Relaxed point defects in Ga4AsPS3 (Pca21)

Each is one defect in a periodic cell, named by the atoms that it adds and removes. Nearby atoms may have rearranged, and its site needn't be the most stable one. Unless it was free, the lattice is the bulk crystal's, which may come from another functional.

Ge in place of one As atom (As7Ga32GeP8S24, charge -1), relaxed in r2SCAN+rVV10:
72
Lattice="-6.626 0 6.2678 -6.626 0 -6.2678 0 -18.8812 0" pbc="T T T"
As -7.212 -17.843 -3.965
S -7.125 -14.065 -3.89
P -7.168 -10.409 -3.882
S -7.161 -6.577 -3.854
S -7.188 -3.011 -3.896
Ga -9.526 -17.854 -3.248
Ga -6.189 -1.044 -3.239
Ga -6.066 -15.867 -3.117
Ga -6.047 -12.327 -3.075
Ga -9.396 -10.389 -3.11
Ga -6.085 -8.479 -3.112
Ga -9.358 -6.551 -3.07
Ga -9.359 -3.007 -3.085
As -9.407 -17.826 -0.842
As -2.803 -17.835 -0.82
S -6.097 -15.877 -0.796
S -9.459 -14.099 -0.753
S -2.837 -14.098 -0.756
S -6.151 -4.771 -0.76
S -2.786 -2.993 -0.768
As -6.111 -1.036 -0.835
S -6.059 -12.286 -0.723
P -9.349 -10.423 -0.747
P -2.724 -10.42 -0.749
P -6.038 -8.445 -0.749
S -9.372 -6.582 -0.719
S -2.747 -6.578 -0.721
S -9.417 -2.991 -0.75
Ga -7.103 -17.825 -0.057
Ga -0.484 -17.84 -0.111
Ga -10.417 -1.015 -0.089
Ga -3.807 -1.035 -0.094
Ga -10.556 -15.872 0.04
Ga -3.932 -15.867 0.044
Ga -7.118 -10.38 0.023
Ga -0.493 -10.379 0.022
Ga -10.434 -8.49 0.022
Ga -3.807 -8.486 0.022
Ga -0.609 -3.002 0.041
Ga -10.481 -12.331 0.067
Ga -3.858 -12.327 0.064
Ga -7.171 -6.541 0.064
Ga -0.549 -6.546 0.064
Ga -7.233 -3 0.05
Ge -7.196 -17.822 2.311
As -3.9 -1.071 2.318
As -10.517 -1.039 2.32
S -10.528 -15.889 2.366
S -3.852 -15.866 2.371
S -7.077 -14.066 2.388
S -10.47 -12.3 2.417
S -3.838 -12.288 2.414
P -7.167 -10.409 2.386
P -10.482 -8.46 2.385
P -3.859 -8.457 2.386
S -7.16 -6.57 2.414
S -10.434 -4.798 2.393
S -3.796 -4.797 2.395
S -7.175 -3.026 2.38
Ga -9.459 -17.835 3.022
Ga -6.231 -0.998 3.017
Ga -6.067 -15.908 3.171
Ga -6.037 -12.32 3.198
Ga -9.397 -10.396 3.156
Ga -6.091 -8.476 3.153
Ga -9.36 -6.548 3.194
Ga -9.358 -3.005 3.159
As -6.091 -1.05 5.444
S -6.104 -15.862 5.531
S -6.055 -12.282 5.549
P -6.038 -8.445 5.516
S -6.15 -4.776 5.514

Ge in place of one As atom (As7Ga32GeP8S24, charge +1), loosely relaxed in r2SCAN+rVV10:
72
Lattice="-6.626 0 6.2678 -6.626 0 -6.2678 0 -18.8812 0" pbc="T T T"
As -7.205 -17.817 -3.925
S -7.121 -14.023 -3.938
P -7.194 -10.391 -3.91
S -7.145 -6.561 -3.882
S -7.006 -2.99 -3.871
Ga -9.514 -17.996 -3.185
Ga -6.079 -15.801 -3.158
Ga -6.061 -0.988 -3.208
Ga -6.057 -12.273 -3.092
Ga -9.422 -10.385 -3.134
Ga -6.088 -8.464 -3.144
Ga -9.333 -6.585 -3.095
Ga -9.183 -3.106 -3.053
As -9.447 -17.824 -0.8
As -2.792 -17.834 -0.761
S -6.197 -15.839 -0.846
S -9.516 -14.082 -0.846
P -9.366 -10.412 -0.775
P -2.741 -10.43 -0.778
P -6.045 -8.444 -0.786
S -9.371 -6.573 -0.752
S -2.75 -6.581 -0.75
S -6.12 -4.781 -0.779
As -6.073 -1.039 -0.806
S -6.081 -12.299 -0.742
S -9.363 -3.009 -0.73
S -2.73 -3.016 -0.739
S -2.833 -14.172 -0.521
Ga -7.117 -17.821 -0.14
Ga -10.377 -1.056 -0.077
Ga -3.769 -1.087 -0.076
Ga -0.477 -17.897 -0.05
Ga -4.08 -15.894 0.004
Ga -10.553 -15.818 0.01
Ga -10.507 -12.297 0.042
Ga -7.135 -10.366 -0.011
Ga -0.514 -10.365 -0.002
Ga -10.445 -8.473 -0.004
Ga -3.821 -8.486 -0.01
Ga -7.175 -6.551 0.04
Ga -0.556 -6.559 0.041
Ga -3.9 -12.301 0.058
Ga -0.547 -3.059 0.073
Ga -7.181 -3.036 0.06
Ge -6.77 -17.818 2.245
S -4.627 -16.514 2.274
P -7.194 -10.361 2.347
S -3.685 -4.787 2.345
As -3.756 -1.206 2.335
As -10.317 -0.983 2.335
S -10.475 -15.803 2.361
S -7.25 -13.919 2.362
S -10.491 -12.273 2.391
S -3.882 -12.302 2.405
P -3.871 -8.456 2.351
P -10.491 -8.426 2.354
S -7.155 -6.539 2.385
S -10.374 -4.725 2.363
S -7.081 -3.033 2.393
Ga -9.463 -17.703 3.118
Ga -9.416 -10.359 3.13
Ga -6.096 -8.445 3.126
Ga -6.049 -1.108 3.076
Ga -6.057 -12.216 3.197
Ga -9.354 -6.526 3.17
Ga -9.241 -3.027 3.208
Ga -6.574 -15.633 3.49
S -6.081 -12.284 5.525
P -6.046 -8.446 5.484
S -6.12 -4.799 5.485
As -6.06 -1.073 5.486
S -6.208 -15.832 5.709

Ge in place of one As atom (As7Ga32GeP8S24, atomic moments summing to 0.6 μB), relaxed in r2SCAN+rVV10:
72
Lattice="-6.626 0 6.2678 -6.626 0 -6.2678 0 -18.8812 0" pbc="T T T"
As -7.203 -17.836 -3.924
S -7.121 -14.077 -3.893
P -7.177 -10.414 -3.912
S -7.165 -6.574 -3.875
S -7.18 -3.002 -3.872
Ga -9.515 -17.843 -3.216
Ga -6.206 -1.04 -3.203
Ga -6.062 -15.849 -3.091
Ga -6.041 -12.312 -3.095
Ga -9.405 -10.39 -3.139
Ga -6.093 -8.482 -3.137
Ga -9.36 -6.566 -3.09
Ga -9.358 -3.033 -3.076
As -9.391 -17.839 -0.784
As -2.775 -17.841 -0.801
S -6.083 -15.883 -0.752
S -9.449 -14.109 -0.75
S -2.821 -14.098 -0.761
P -9.354 -10.427 -0.778
P -2.73 -10.425 -0.779
P -6.044 -8.453 -0.775
S -6.148 -4.778 -0.767
As -6.081 -1.045 -0.778
S -6.062 -12.299 -0.746
S -9.378 -6.579 -0.741
S -2.752 -6.576 -0.742
S -9.405 -2.995 -0.732
S -2.774 -3 -0.735
Ga -7.074 -17.828 -0.061
Ga -0.465 -17.838 -0.079
Ga -10.406 -1.038 -0.062
Ga -3.765 -1.041 -0.063
Ga -10.489 -12.323 0.044
Ga -3.866 -12.321 0.043
Ga -7.126 -10.388 -0.003
Ga -0.5 -10.388 -0.005
Ga -10.44 -8.493 -0.007
Ga -3.813 -8.49 -0.007
Ga -7.182 -6.559 0.045
Ga -0.558 -6.559 0.046
Ga -10.547 -15.858 0.054
Ga -3.898 -15.853 0.052
Ga -7.223 -3.031 0.068
Ga -0.589 -3.02 0.053
Ge -7.205 -17.846 2.371
S -10.523 -15.885 2.39
S -3.844 -15.867 2.393
S -7.1 -14.059 2.37
S -10.473 -12.308 2.392
S -3.843 -12.299 2.391
P -7.176 -10.413 2.358
P -10.493 -8.462 2.355
P -3.868 -8.459 2.355
S -7.166 -6.573 2.392
S -10.436 -4.794 2.393
S -3.8 -4.796 2.387
S -7.175 -3.045 2.405
As -3.884 -1.062 2.359
As -10.528 -1.049 2.364
Ga -9.493 -17.84 3.03
Ga -6.222 -1.039 3.027
Ga -6.065 -15.865 3.143
Ga -9.406 -10.396 3.128
Ga -6.096 -8.481 3.13
Ga -6.036 -12.309 3.176
Ga -9.362 -6.563 3.176
Ga -9.361 -3.029 3.186
S -6.093 -15.883 5.519
S -6.059 -12.298 5.526
P -6.045 -8.452 5.492
S -6.14 -4.779 5.515
As -6.08 -1.04 5.47
